Relaxed point defects in Al2TiO5 (C2/m)

Each is one defect in a periodic cell, named by the atoms that it adds and removes. Nearby atoms may have rearranged, and its site needn't be the most stable one. Unless it was free, the lattice is the bulk crystal's, which may come from another functional.

One interstitial He atom (Al20HeO50Ti10), relaxed in r2SCAN with the lattice free:
81
Lattice="5.9152 7.3304 0.0682 0 14.6607 0 11.2348 14.6607 10.3939" pbc="T T T"
O 1.926 4.397 0.357
O 1.926 7.331 0.357
O 1.928 10.264 0.355
O 1.93 13.195 0.351
O 1.928 16.125 0.355
Al 3.785 7.329 1.02
Al 3.788 10.26 1.016
Al 3.79 13.195 1.014
Al 3.788 16.129 1.016
Al 3.785 19.06 1.02
O 5.611 7.328 1.434
O 5.612 10.258 1.431
O 5.612 13.195 1.429
O 5.612 16.131 1.431
O 5.611 19.061 1.434
Al 6.54 8.794 1.685
Al 6.535 11.727 1.682
Al 6.535 14.662 1.682
Al 6.54 17.596 1.685
Al 6.543 20.525 1.681
O 3.451 5.864 2.133
O 3.454 8.795 2.129
O 3.465 11.727 2.126
O 3.465 14.663 2.126
O 3.454 17.594 2.129
O 7.298 11.727 3.249
O 7.298 14.662 3.249
O 7.31 17.598 3.25
O 7.329 20.525 3.237
O 7.31 23.452 3.25
Ti 8.499 13.195 3.875
Ti 8.512 16.128 3.876
Ti 8.528 19.059 3.874
Ti 8.528 21.991 3.874
Ti 8.512 24.922 3.876
O 9.441 14.66 4.649
O 9.462 17.587 4.644
O 9.469 20.525 4.644
O 9.462 23.463 4.644
O 9.441 26.39 4.649
He 5.609 20.525 5.167
O 7.675 10.257 5.783
O 7.667 13.195 5.783
O 7.675 16.132 5.783
O 7.695 19.06 5.778
O 7.695 21.99 5.778
Ti 8.609 11.729 6.553
Ti 8.609 14.661 6.553
Ti 8.624 17.592 6.551
Ti 8.638 20.525 6.551
Ti 8.624 23.458 6.551
O 9.81 13.195 7.189
O 9.827 16.122 7.177
O 9.838 19.057 7.177
O 9.838 21.993 7.177
O 9.827 24.928 7.177
O 13.672 19.057 8.301
O 13.672 21.993 8.301
O 13.682 24.924 8.298
O 13.686 27.855 8.294
O 13.682 30.786 8.298
Al 10.597 16.124 8.742
Al 10.601 19.057 8.744
Al 10.601 21.993 8.744
Al 10.597 24.926 8.742
Al 10.594 27.855 8.746
O 11.525 17.589 8.995
O 11.525 20.525 8.997
O 11.525 23.461 8.995
O 11.526 26.391 8.992
O 11.526 29.319 8.992
Al 13.348 17.591 9.411
Al 13.347 20.525 9.413
Al 13.348 23.459 9.411
Al 13.352 26.39 9.406
Al 13.352 29.32 9.406
O 15.206 20.525 10.075
O 15.208 23.455 10.072
O 15.211 26.388 10.07
O 15.211 29.322 10.07
O 15.208 32.255 10.072
